Relaxed point defects in InNbO4 (P2/c)

Each is one defect in a periodic cell, named by the atoms that it adds and removes. Nearby atoms may have rearranged, and its site needn't be the most stable one. Unless it was free, the lattice is the bulk crystal's, which may come from another functional.

Nb in place of one O atom (In16Nb17O63, charge +2, atomic moments summing to 0.9 μB), loosely relaxed in r2SCAN+rVV10:
96
Lattice="9.6989 -5.775 0.0101 -9.6989 -5.775 -0.0101 0.1927 -5.775 -10.277" pbc="T T T"
O 1.232 -13.035 -10.069
O 1.598 -9.342 -9.967
O -3.303 -9.203 -9.913
O 6.332 -9.235 -9.886
O -3.462 -12.211 -9.78
O 6.178 -12.164 -9.817
O 1.349 -6.541 -9.788
Nb 2.667 -13.598 -8.977
In 4.934 -10.537 -9.003
Nb 2.633 -7.638 -8.967
Nb -2.253 -7.513 -8.952
In 0.425 -16.186 -8.851
Nb -2.224 -13.34 -8.896
In -4.619 -10.545 -8.95
In 0.147 -10.317 -8.857
O 3.793 -12.273 -8.26
O -0.932 -12.145 -8.208
O -0.98 -6.332 -8.211
O -5.854 -12.239 -8.14
O -1.224 -14.979 -8.005
O -6.081 -9.343 -8.038
O 3.642 -9.271 -7.993
O -1.235 -9.117 -7.953
O 1.538 -13.934 -7.363
O 1.442 -8.189 -7.448
O -3.36 -8.076 -7.356
O 1.364 -10.977 -7.274
O 6.375 -8.061 -7.324
O -3.516 -10.937 -7.199
O 6.117 -10.921 -7.242
O 1.373 -5.191 -7.059
Nb 7.389 -9.739 -6.468
In 0.164 -12.64 -6.428
Nb -2.329 -9.71 -6.402
Nb 2.558 -9.738 -6.4
In 0.133 -6.89 -6.434
In 4.98 -6.856 -6.366
In -4.752 -6.827 -6.449
Nb -7.131 -9.71 -6.321
O -1.042 -10.917 -5.689
O -1.082 -5.172 -5.672
O -5.848 -10.897 -5.609
O 3.805 -10.936 -5.615
O 3.526 -8.072 -5.524
O -6.064 -8.072 -5.395
O -1.208 -8.129 -5.389
O 8.525 -8.139 -5.41
O -3.33 -9.277 -4.753
O -8.198 -9.183 -4.765
O 1.45 -9.246 -4.829
O 6.359 -9.225 -4.828
O 1.279 -12.172 -4.638
O -3.606 -6.485 -4.642
O 1.215 -6.396 -4.648
O 6.133 -6.429 -4.614
In 0.02 -4.622 -3.96
In 0.027 -10.488 -3.921
In 5.046 -10.526 -3.898
Nb -2.314 -7.623 -3.866
Nb 2.484 -7.577 -3.888
Nb 7.395 -7.621 -3.859
In -4.791 -10.489 -3.845
Nb -7.161 -7.528 -3.815
O -1.072 -12.177 -3.066
O 3.719 -9.158 -3.066
O 3.73 -6.394 -3.061
O -1.183 -6.304 -3.108
O -6.069 -9.131 -2.85
O -6.047 -6.216 -2.916
O -1.284 -3.425 -2.822
O -1.171 -9.163 -2.731
O -3.434 -8.116 -2.253
O 1.47 -8.067 -2.307
O 6.278 -8.074 -2.23
O 1.206 -5.013 -2.178
O 1.46 -2.228 -2.222
O 6.001 -5.158 -2.072
O 1.148 -10.706 -2.029
O -3.639 -5.111 -2.026
Nb 2.884 -9.861 -1.468
In -0.085 -6.431 -1.368
In -4.798 -6.871 -1.255
In 4.833 -6.878 -1.297
Nb 2.487 -3.908 -1.296
In 0.01 -1.034 -1.27
Nb -2.62 -9.69 -1.22
Nb -2.45 -3.852 -1.245
Nb 0.276 -9.116 -0.954
O -1.135 -10.759 -0.602
O 3.617 -5.227 -0.503
O -1.128 -4.973 -0.359
O 3.583 -8.313 -0.327
O -1.435 -8.028 -0.287
O -5.995 -5.309 -0.323
O 3.549 -2.392 -0.269
O -1.383 -2.232 -0.264

Nb in place of one O atom (In16Nb17O63, charge +4, atomic moments summing to 0.9 μB), loosely relaxed in r2SCAN+rVV10:
96
Lattice="9.6989 -5.775 0.0101 -9.6989 -5.775 -0.0101 0.1927 -5.775 -10.277" pbc="T T T"
O 1.212 -13.153 -10.105
O 1.606 -9.329 -9.973
O -3.314 -15.006 -9.919
O -3.341 -9.18 -9.916
O -3.415 -12.216 -9.797
O 6.152 -12.15 -9.828
O 1.357 -6.53 -9.79
In 4.944 -10.51 -9.013
Nb 2.643 -7.639 -8.959
In 0.398 -16.251 -8.873
Nb 2.69 -13.577 -8.933
Nb -2.197 -13.344 -8.908
In -4.598 -10.552 -8.935
Nb -2.289 -7.502 -8.946
In 0.147 -10.239 -8.81
O -0.9 -12.152 -8.253
O 3.789 -12.251 -8.248
O -1 -6.325 -8.215
O -5.838 -12.243 -8.141
O -6.092 -9.335 -8.06
O -1.189 -14.997 -8.043
O 3.655 -9.262 -7.974
O -1.256 -9.079 -7.926
O 1.515 -13.953 -7.397
O 1.443 -8.201 -7.446
O 6.422 -8.036 -7.354
O 1.38 -10.989 -7.278
O -3.383 -8.074 -7.346
O -3.516 -10.938 -7.188
O 6.122 -10.902 -7.248
O 1.364 -5.193 -7.084
Nb 7.414 -9.741 -6.478
In 0.113 -6.9 -6.453
In 0.155 -12.644 -6.441
Nb 2.561 -9.756 -6.397
Nb -2.348 -9.701 -6.379
In 4.995 -6.869 -6.369
In -4.735 -6.809 -6.423
Nb -7.142 -9.719 -6.319
O -1.043 -10.924 -5.718
O -1.09 -5.186 -5.664
O -5.864 -10.91 -5.618
O 3.816 -10.929 -5.594
O 3.527 -8.066 -5.501
O -6.075 -8.067 -5.415
O -1.195 -8.132 -5.361
O 8.526 -8.146 -5.414
O 6.353 -9.216 -4.859
O 1.463 -9.262 -4.807
O -8.193 -9.181 -4.769
O -3.321 -9.274 -4.724
O 1.21 -6.386 -4.661
O 1.28 -12.175 -4.647
O -3.586 -6.479 -4.616
O 6.126 -6.431 -4.614
In 0.007 -4.606 -3.963
In -4.806 -10.501 -3.859
In 0.019 -10.521 -3.949
In 5.064 -10.508 -3.893
Nb 2.457 -7.567 -3.931
Nb 7.388 -7.623 -3.862
Nb -2.288 -7.604 -3.849
Nb -7.15 -7.517 -3.821
O -1.076 -12.183 -3.056
O 3.694 -6.426 -3.057
O 3.688 -9.177 -3.007
O -1.139 -6.33 -3.047
O -6.041 -9.108 -2.852
O -6.068 -6.173 -2.885
O -1.3 -3.429 -2.816
O -1.163 -9.23 -2.717
O 1.347 -8.037 -2.299
O -3.412 -8.148 -2.246
O 6.252 -8.085 -2.242
O 1.243 -4.964 -2.217
O 1.482 -2.207 -2.222
O 5.974 -5.208 -2.082
O 1.129 -10.685 -1.984
O -3.646 -5.116 -2.021
Nb 2.9 -9.945 -1.466
Nb -2.651 -9.742 -1.262
In -4.771 -6.896 -1.267
In 4.793 -6.915 -1.287
In -0.022 -6.289 -1.304
Nb 2.519 -3.882 -1.293
In -0.001 -1.067 -1.265
Nb -2.471 -3.838 -1.238
Nb 0.231 -9.066 -1.007
O -1.096 -10.715 -0.565
O 3.601 -5.243 -0.496
O -1.36 -8.012 -0.394
O 3.506 -8.369 -0.338
O -5.968 -5.346 -0.315
O -1.135 -4.913 -0.311
O -1.417 -2.212 -0.258
O 3.583 -2.399 -0.248

Nb in place of one O atom (In16Nb17O63, charge +6, atomic moments summing to 0.8 μB), loosely relaxed in r2SCAN+rVV10:
96
Lattice="9.6989 -5.775 0.0101 -9.6989 -5.775 -0.0101 0.1927 -5.775 -10.277" pbc="T T T"
O 1.162 -13.3 -10.114
O 1.562 -9.232 -10.014
O -3.307 -15.016 -9.923
O -3.397 -9.159 -9.945
O -3.423 -12.22 -9.818
O 6.124 -12.131 -9.819
O 1.337 -6.373 -9.756
In -4.598 -10.561 -8.952
In 4.934 -10.491 -9
Nb 2.626 -7.597 -8.966
Nb 2.732 -13.573 -8.934
Nb -2.193 -13.318 -8.92
Nb -2.388 -7.566 -8.944
In 0.157 -10.146 -8.784
In 9.816 -10.677 -8.747
O -0.883 -12.136 -8.301
O 3.784 -12.235 -8.237
O -1.162 -14.976 -8.06
O -5.845 -12.235 -8.147
O -6.109 -9.342 -8.102
O -1.117 -6.432 -8.092
O 3.628 -9.23 -8
O -1.322 -9.104 -7.907
O 1.503 -13.973 -7.459
O 1.401 -8.211 -7.485
O 6.441 -8.03 -7.371
O 1.384 -10.994 -7.303
O -3.465 -8.13 -7.344
O -3.528 -10.963 -7.206
O 6.112 -10.874 -7.228
O 1.329 -5.206 -7.107
In 0.153 -12.653 -6.487
Nb 2.562 -9.77 -6.42
Nb -2.379 -9.733 -6.361
Nb 7.401 -9.719 -6.449
In 0.106 -6.952 -6.395
In 5.014 -6.86 -6.382
In -4.739 -6.808 -6.414
Nb -7.17 -9.726 -6.336
O -1.058 -10.952 -5.728
O -1.092 -5.169 -5.658
O -5.897 -10.915 -5.626
O 3.817 -10.921 -5.6
O 3.528 -8.051 -5.549
O -6.101 -8.075 -5.441
O 8.523 -8.116 -5.412
O -1.206 -8.17 -5.329
O 6.35 -9.181 -4.866
O 1.471 -9.255 -4.827
O -8.201 -9.189 -4.78
O 1.277 -12.185 -4.68
O -3.332 -9.277 -4.699
O -3.584 -6.481 -4.62
O 1.204 -6.394 -4.64
O 6.121 -6.412 -4.614
In 0.03 -10.542 -3.989
Nb 2.503 -7.56 -3.989
In -4.828 -10.496 -3.861
In 5.097 -10.512 -3.919
Nb 7.405 -7.577 -3.86
In 0.007 -4.616 -3.944
Nb -2.296 -7.601 -3.845
Nb -7.161 -7.515 -3.841
O -1.09 -12.136 -3.001
O 3.741 -9.16 -3.041
O -1.128 -6.361 -3.011
O 3.68 -6.421 -3.048
O -6.099 -6.122 -2.882
O -6.046 -9.09 -2.845
O -1.307 -3.415 -2.826
O -1.144 -9.243 -2.711
O 1.396 -8.122 -2.324
O -3.424 -8.176 -2.241
O 6.252 -8.052 -2.248
O 1.23 -4.984 -2.186
O 1.47 -2.2 -2.248
O 5.963 -5.204 -2.066
O 1.138 -10.688 -1.999
O -3.644 -5.112 -2.031
Nb 2.926 -9.994 -1.569
Nb -2.673 -9.734 -1.258
In -4.779 -6.893 -1.284
In 4.771 -6.915 -1.278
Nb 2.511 -3.871 -1.295
Nb -2.485 -3.802 -1.267
In -0.074 -6.216 -1.213
In 0.021 -1.079 -1.243
Nb 0.196 -8.988 -1.13
O -0.974 -10.589 -0.45
O -1.391 -7.982 -0.457
O 3.561 -5.238 -0.469
O 3.444 -8.405 -0.386
O -5.975 -5.328 -0.34
O -1.169 -4.835 -0.265
O 3.557 -2.364 -0.25
O -1.444 -2.169 -0.243

Nb in place of one In atom (In15Nb17O64, charge +2), loosely relaxed in r2SCAN+rVV10:
96
Lattice="9.6989 -5.775 0.0101 -9.6989 -5.775 -0.0101 0.1927 -5.775 -10.277" pbc="T T T"
O -3.27 -15.008 -9.958
O -3.31 -9.208 -9.97
O 1.546 -9.216 -9.971
O 1.45 -15.109 -9.907
O -3.504 -12.174 -9.809
O 1.339 -12.218 -9.79
O 6.196 -12.193 -9.774
O 1.301 -6.376 -9.729
Nb 0.173 -16.211 -8.991
Nb -2.262 -13.339 -9.044
In -4.685 -10.467 -8.999
In 0.171 -10.478 -8.992
In 5.027 -10.467 -8.986
Nb -2.253 -7.61 -8.996
Nb 2.593 -7.61 -8.992
Nb 2.603 -13.338 -8.943
O -0.963 -6.375 -8.257
O -5.857 -12.193 -8.212
O -1 -12.218 -8.198
O 3.842 -12.173 -8.175
O -1.116 -15.109 -8.087
O -6.092 -9.233 -8.041
O -1.206 -9.215 -8.015
O 3.652 -9.206 -8.015
O 1.483 -13.863 -7.395
O -3.336 -8.078 -7.392
O 1.507 -8.077 -7.392
O 6.42 -8.115 -7.409
O 1.244 -5.085 -7.348
O -3.55 -10.908 -7.237
O 1.31 -10.894 -7.224
O 6.17 -10.896 -7.216
In 0.125 -12.591 -6.411
Nb -7.135 -9.702 -6.416
Nb -2.309 -9.724 -6.423
Nb 2.556 -9.708 -6.418
Nb 7.362 -9.706 -6.36
In 0.098 -6.859 -6.437
In 4.988 -6.858 -6.444
In -4.716 -6.84 -6.416
O -5.922 -10.917 -5.655
O -1.043 -5.124 -5.66
O -1.059 -10.902 -5.617
O 3.804 -10.905 -5.634
O -6.123 -8.113 -5.493
O -1.264 -8.1 -5.446
O 3.601 -8.086 -5.447
O 8.433 -8.086 -5.449
O -8.26 -9.244 -4.86
O -3.399 -9.255 -4.818
O 6.305 -9.263 -4.804
O 1.462 -9.232 -4.819
O 1.268 -6.398 -4.7
O 6.1 -6.448 -4.658
O 1.253 -12.202 -4.635
O -3.594 -6.441 -4.644
In -4.775 -10.528 -3.86
In 0.085 -10.491 -3.851
Nb -7.206 -7.629 -3.862
Nb -2.347 -7.63 -3.856
Nb 2.481 -7.595 -3.874
In 0.061 -4.717 -3.86
In 4.923 -10.52 -3.849
Nb 7.364 -7.595 -3.825
O -5.956 -6.442 -3.077
O -1.106 -6.427 -3.077
O -1.12 -12.173 -3.013
O 3.744 -6.446 -3.043
O -6.157 -9.257 -2.904
O 3.539 -9.263 -2.896
O -1.294 -9.245 -2.861
O -1.317 -3.457 -2.892
O 1.412 -8.086 -2.252
O 6.244 -8.085 -2.253
O 1.41 -2.324 -2.263
O -3.431 -8.114 -2.229
O 1.191 -10.9 -2.051
O -3.658 -5.13 -2.074
O 1.205 -5.126 -2.092
O 6.069 -5.143 -2.054
Nb -2.415 -9.704 -1.302
Nb 2.483 -9.706 -1.339
In 4.856 -6.856 -1.256
In -4.835 -6.84 -1.302
In 0.022 -6.815 -1.299
Nb -2.408 -3.933 -1.291
Nb 2.455 -3.949 -1.288
In 0.048 -1.081 -1.273
O -6.024 -5.119 -0.491
O -1.162 -5.117 -0.483
O 3.695 -5.132 -0.471
O -1.098 -10.858 -0.359
O -1.342 -8.083 -0.32
O 3.425 -8.112 -0.291
O -1.361 -2.3 -0.32
O 3.481 -2.301 -0.32

Nb in place of one In atom (In15Nb17O64, charge +1, atomic moments summing to 0.9 μB), loosely relaxed in r2SCAN+rVV10:
96
Lattice="9.6989 -5.775 0.0101 -9.6989 -5.775 -0.0101 0.1927 -5.775 -10.277" pbc="T T T"
O -3.296 -14.998 -9.972
O -3.31 -9.211 -9.967
O 1.545 -9.218 -9.966
O 1.485 -15.075 -9.887
O -3.504 -12.181 -9.808
O 1.341 -12.214 -9.788
O 6.192 -12.199 -9.777
O 1.296 -6.386 -9.742
Nb 0.178 -16.25 -8.996
Nb -2.257 -13.355 -9.032
In -4.689 -10.473 -9
In 0.171 -10.482 -8.992
In 5.03 -10.471 -8.985
Nb -2.254 -7.605 -8.993
Nb 2.594 -7.606 -8.995
Nb 2.598 -13.356 -8.949
O -5.854 -12.2 -8.21
O -1 -12.211 -8.197
O 3.842 -12.179 -8.181
O -0.96 -6.381 -8.243
O -1.159 -15.076 -8.112
O -6.07 -9.226 -8.032
O -1.204 -9.216 -8.02
O 3.648 -9.211 -8.019
O 1.491 -13.862 -7.384
O -3.333 -8.079 -7.387
O 1.509 -8.076 -7.39
O 6.4 -8.105 -7.405
O 1.286 -5.105 -7.33
O -3.548 -10.906 -7.235
O 1.309 -10.895 -7.223
O 6.168 -10.908 -7.218
In 0.127 -12.593 -6.412
Nb -7.145 -9.717 -6.418
Nb -2.308 -9.718 -6.426
Nb 2.555 -9.705 -6.421
Nb 7.393 -9.709 -6.401
In 0.111 -6.852 -6.427
In 4.983 -6.852 -6.436
In -4.721 -6.838 -6.419
O -1.028 -5.121 -5.661
O -5.917 -10.922 -5.64
O -1.056 -10.898 -5.625
O 3.8 -10.9 -5.632
O -6.113 -8.107 -5.477
O -1.262 -8.095 -5.449
O 3.606 -8.094 -5.439
O 8.444 -8.088 -5.45
O -3.397 -9.25 -4.824
O 6.32 -9.261 -4.819
O -8.254 -9.242 -4.841
O 1.456 -9.229 -4.825
O 1.269 -6.406 -4.679
O 6.102 -6.442 -4.657
O 1.255 -12.197 -4.635
O -3.596 -6.434 -4.644
In -4.775 -10.517 -3.859
In 0.08 -10.49 -3.853
In 4.927 -10.5 -3.852
Nb -7.199 -7.626 -3.865
Nb -2.352 -7.626 -3.854
Nb 2.487 -7.606 -3.861
In 0.064 -4.713 -3.857
Nb 7.356 -7.61 -3.84
O -5.954 -6.431 -3.078
O -1.107 -6.422 -3.075
O -1.122 -12.183 -3.036
O 3.742 -6.442 -3.042
O 3.528 -9.263 -2.884
O -6.154 -9.25 -2.896
O -1.299 -9.243 -2.874
O -1.31 -3.454 -2.882
O 6.238 -8.093 -2.259
O 1.411 -2.318 -2.259
O -3.44 -8.108 -2.245
O 1.403 -8.087 -2.249
O -3.655 -5.124 -2.076
O 1.202 -5.123 -2.085
O 6.063 -5.144 -2.065
O 1.176 -10.894 -2.049
Nb -2.405 -9.716 -1.296
Nb 2.461 -9.708 -1.308
In 4.861 -6.851 -1.262
In -4.831 -6.839 -1.302
In 0.019 -6.816 -1.296
Nb -2.409 -3.931 -1.286
Nb 2.455 -3.943 -1.285
In 0.033 -1.076 -1.286
O -6.028 -5.132 -0.487
O -1.162 -5.118 -0.483
O 3.695 -5.129 -0.473
O -1.148 -10.89 -0.377
O -1.35 -8.083 -0.329
O 3.441 -8.106 -0.296
O -1.364 -2.3 -0.319
O 3.48 -2.303 -0.323

In in place of one O atom (In17Nb16O63, charge +1), loosely relaxed in r2SCAN+rVV10:
96
Lattice="9.6989 -5.775 0.0101 -9.6989 -5.775 -0.0101 0.1927 -5.775 -10.277" pbc="T T T"
O -3.266 -14.973 -9.976
O -3.321 -9.256 -9.977
O 1.582 -9.309 -9.973
O 1.354 -12.334 -9.853
O -3.467 -12.199 -9.803
O 6.223 -12.186 -9.767
O 1.319 -6.546 -9.78
Nb 2.719 -13.352 -8.981
In -4.662 -10.526 -8.962
In 0.197 -10.534 -8.984
In 5.059 -10.452 -8.995
Nb -2.318 -7.701 -8.992
Nb 2.609 -7.645 -8.978
Nb -2.279 -13.381 -8.927
In 0.019 -5.04 -8.556
O -5.868 -12.211 -8.191
O -0.977 -12.23 -8.188
O 3.888 -12.17 -8.18
O -6.122 -9.267 -8.118
O -1.317 -14.977 -7.954
O -1.255 -9.339 -8.031
O 3.642 -9.272 -8.017
O -1.074 -6.657 -7.984
O 1.524 -13.884 -7.454
O -3.432 -8.191 -7.419
O 1.479 -8.171 -7.427
O 6.289 -8.063 -7.375
O -3.54 -10.966 -7.221
O 1.341 -10.968 -7.24
O 6.139 -10.903 -7.208
O 1.404 -5.28 -6.99
In 0.16 -12.648 -6.401
Nb -2.295 -9.78 -6.42
Nb -7.146 -9.684 -6.419
Nb 2.555 -9.744 -6.423
Nb 7.352 -9.698 -6.369
In -4.679 -6.843 -6.411
In 4.943 -6.815 -6.39
In 0.194 -7.016 -6.26
O -1.047 -5.132 -5.688
O -1.042 -10.941 -5.615
O 3.809 -10.909 -5.613
O -5.872 -10.85 -5.632
O 3.54 -8.06 -5.509
O -1.271 -8.17 -5.43
O -6.082 -8.063 -5.449
O 8.454 -8.092 -5.413
O 1.423 -9.174 -4.877
O -8.257 -9.136 -4.869
O -3.395 -9.22 -4.834
O 6.283 -9.162 -4.793
O -3.564 -6.4 -4.67
O 1.289 -12.143 -4.643
O 6.107 -6.38 -4.638
O 1.245 -6.34 -4.577
In 4.992 -10.505 -3.88
In -4.783 -10.434 -3.872
In 0.098 -10.445 -3.853
Nb -2.352 -7.623 -3.864
Nb 2.539 -7.519 -3.883
In 0.051 -4.608 -3.936
Nb -7.172 -7.557 -3.848
Nb 7.353 -7.552 -3.839
O -1.07 -12.166 -3.07
O -1.13 -6.354 -3.145
O 3.681 -9.114 -3.019
O -5.967 -6.322 -3.02
O 3.76 -6.346 -3.045
O -6.124 -9.166 -2.888
O -1.275 -9.184 -2.861
O -1.299 -3.42 -2.88
O 1.429 -8.061 -2.355
O -3.465 -8.08 -2.288
O 1.44 -2.27 -2.255
O 6.284 -8.057 -2.23
O 1.215 -5.028 -2.156
O 1.228 -10.838 -2.056
O -3.634 -5.114 -2.075
O 6.026 -5.127 -2.1
Nb 2.72 -9.752 -1.47
In 0.048 -6.655 -1.442
Nb -2.463 -9.703 -1.331
In -4.814 -6.835 -1.276
In 4.895 -6.813 -1.287
Nb -2.382 -3.914 -1.301
Nb 2.487 -3.918 -1.284
In 0.029 -1.054 -1.29
O -1.187 -10.888 -0.612
O 3.699 -5.153 -0.466
O -1.127 -5.095 -0.494
O -5.991 -5.176 -0.417
O 3.529 -8.141 -0.335
O -1.272 -8.046 -0.349
O -1.363 -2.304 -0.293
O 3.53 -2.343 -0.302
In 0.463 -9.228 -0.101

In in place of one O atom (In17Nb16O63, charge +3), loosely relaxed in r2SCAN+rVV10:
96
Lattice="9.6989 -5.775 0.0101 -9.6989 -5.775 -0.0101 0.1927 -5.775 -10.277" pbc="T T T"
O 1.575 -14.999 -9.967
O 1.56 -9.296 -9.986
O -3.297 -15.002 -9.939
O -3.269 -9.267 -9.935
O -3.534 -12.194 -9.768
O 1.339 -12.165 -9.825
O 6.165 -12.209 -9.825
O 1.415 -6.459 -9.753
Nb 2.654 -7.783 -9.179
Nb 2.623 -13.329 -9.104
Nb -2.241 -13.368 -9.022
In -4.709 -10.507 -9.012
In 0.107 -10.46 -8.97
In 5.002 -10.485 -9.04
Nb -2.329 -7.63 -9.034
In 0.254 -16.252 -8.875
O -1.039 -6.419 -8.281
O -5.909 -12.261 -8.157
O 3.85 -12.2 -8.189
O -1.027 -12.15 -8.199
O -6.042 -9.193 -8.055
O 3.607 -9.25 -8.05
O -1.13 -14.939 -8.008
O -1.152 -9.146 -7.857
O 1.535 -13.799 -7.404
O 6.391 -8.104 -7.409
O 1.513 -7.967 -7.373
O 6.202 -10.842 -7.311
O -3.312 -8.063 -7.34
O -3.597 -10.929 -7.245
O 1.282 -10.849 -7.216
In 2.097 -5.895 -6.884
In -0.299 -7.207 -6.502
In -4.599 -6.654 -6.456
In 0.086 -12.577 -6.438
Nb -2.395 -9.78 -6.371
Nb 2.54 -9.697 -6.404
Nb 7.439 -9.684 -6.447
In 5.066 -6.892 -6.408
Nb -6.897 -9.107 -6.293
O -1.028 -5.213 -5.771
O -5.947 -10.759 -5.726
O -1.141 -10.978 -5.593
O 3.838 -10.812 -5.626
O 3.523 -7.984 -5.502
O 8.491 -8.124 -5.425
O -5.961 -7.826 -5.3
O -1.285 -8.332 -5.217
O -8.226 -9.159 -4.857
O 6.321 -9.215 -4.861
O 1.207 -6.482 -4.876
O 1.446 -9.252 -4.819
O -3.498 -9.234 -4.824
O 1.241 -12.18 -4.66
O -3.561 -6.376 -4.637
O 6.088 -6.422 -4.628
In 0.042 -4.753 -3.991
In -0.001 -10.445 -3.859
Nb 7.377 -7.609 -3.851
In -4.809 -10.512 -3.843
In 4.952 -10.428 -3.83
Nb -2.438 -7.628 -3.755
Nb 2.437 -7.619 -3.846
Nb -7.305 -7.488 -3.662
O -1.126 -6.425 -3.095
O 3.682 -6.398 -3.097
O -1.119 -12.19 -3.019
O -5.988 -6.331 -3.004
O -6.244 -9.225 -2.946
O 3.518 -9.192 -2.906
O -1.288 -3.485 -2.921
O -1.346 -9.245 -2.8
O 1.355 -8.091 -2.278
O 6.27 -8.115 -2.271
O -3.51 -8.134 -2.22
O 1.187 -5.17 -2.215
O 1.196 -10.921 -2.114
O -3.631 -5.118 -2.081
O 6.029 -5.138 -2.065
O 1.367 -2.279 -2.135
In 4.88 -6.852 -1.355
Nb 2.418 -4.036 -1.37
Nb 2.426 -9.728 -1.306
In -4.789 -6.781 -1.288
In -0.022 -6.83 -1.309
Nb -2.359 -3.933 -1.313
Nb -2.402 -9.765 -1.228
In -0.035 -0.989 -1.207
O 3.655 -5.166 -0.517
O -6.032 -5.126 -0.491
O -1.141 -5.127 -0.492
O -1.121 -10.868 -0.383
O 3.499 -8.073 -0.371
O 3.568 -2.379 -0.399
O -1.388 -8.073 -0.337
O -1.341 -2.347 -0.292

In in place of one O atom (In17Nb16O63, charge +5), loosely relaxed in r2SCAN+rVV10:
96
Lattice="9.6989 -5.775 0.0101 -9.6989 -5.775 -0.0101 0.1927 -5.775 -10.277" pbc="T T T"
O -3.304 -14.987 -9.994
O 1.542 -9.217 -9.973
O 1.57 -15.031 -9.929
O -3.295 -9.256 -9.931
O -3.514 -12.177 -9.771
O 6.133 -12.207 -9.815
O 1.334 -12.146 -9.807
O 1.367 -6.347 -9.701
Nb 2.628 -7.694 -9.2
In 0.043 -16.204 -9.138
Nb -2.203 -13.352 -9.073
Nb 2.618 -13.314 -9.094
Nb -2.345 -7.621 -9.051
In 0.1 -10.426 -8.966
In 5.006 -10.444 -9.033
In -4.695 -10.509 -8.939
O -1.033 -6.366 -8.323
O 3.832 -12.187 -8.175
O -1.032 -12.136 -8.203
O -5.894 -12.258 -8.082
O -6.103 -9.221 -8.055
O 3.572 -9.202 -8.063
O -1.075 -14.926 -8.009
O -1.148 -9.107 -7.858
O 6.429 -8.213 -7.526
O 1.488 -13.822 -7.423
O -3.328 -8.083 -7.367
O 1.484 -7.914 -7.366
O 6.239 -10.855 -7.335
O -3.575 -10.98 -7.202
O 1.284 -10.854 -7.221
In -0.32 -7.175 -6.555
Nb 7.485 -9.712 -6.458
In -4.565 -6.65 -6.477
In 0.068 -12.571 -6.439
Nb -2.392 -9.769 -6.365
Nb 2.556 -9.735 -6.431
In 5.296 -7.042 -6.378
In 2.506 -6.333 -6.409
Nb -6.92 -9.032 -6.281
O -0.909 -5.187 -5.824
O -5.959 -10.657 -5.723
O -1.119 -10.947 -5.598
O 3.858 -10.802 -5.636
O 8.454 -8.111 -5.451
O 3.572 -7.94 -5.506
O -5.98 -7.764 -5.325
O -1.284 -8.296 -5.243
O -8.249 -9.205 -4.907
O 6.28 -9.167 -4.947
O -3.518 -9.209 -4.843
O 1.493 -9.25 -4.82
O 1.192 -6.516 -4.822
O 1.251 -12.193 -4.666
O -3.516 -6.329 -4.674
O 6.109 -6.394 -4.591
In 0.048 -4.765 -3.961
In -4.826 -10.508 -3.857
In 0.014 -10.448 -3.86
In 4.986 -10.418 -3.85
Nb -2.42 -7.61 -3.782
Nb 7.391 -7.616 -3.827
Nb 2.419 -7.733 -3.691
Nb -7.282 -7.459 -3.643
O -1.092 -12.202 -3.055
O -1.121 -6.419 -3.082
O 3.643 -6.411 -3.111
O -6.265 -9.216 -2.958
O -5.985 -6.298 -2.992
O 3.514 -9.224 -2.874
O -1.316 -3.497 -2.931
O -1.363 -9.24 -2.847
O -3.524 -8.121 -2.254
O 6.242 -8.124 -2.277
O 1.305 -8.122 -2.212
O 1.181 -5.163 -2.177
O 1.196 -10.922 -2.094
O 5.972 -5.157 -2.093
O -3.641 -5.118 -2.093
O 1.359 -2.28 -2.147
Nb 2.411 -4.016 -1.355
Nb -2.479 -9.753 -1.315
In 4.858 -6.853 -1.344
In -4.769 -6.77 -1.28
In -0.043 -6.797 -1.276
Nb -2.387 -3.933 -1.299
Nb 2.435 -9.79 -1.226
In -0.041 -1.037 -1.23
O -1.234 -10.961 -0.542
O -1.171 -5.127 -0.469
O 3.647 -5.139 -0.503
O -6.163 -8.095 -0.408
O 3.457 -8.078 -0.382
O -6.034 -5.17 -0.416
O -1.325 -8.152 -0.329
O -1.355 -2.359 -0.295
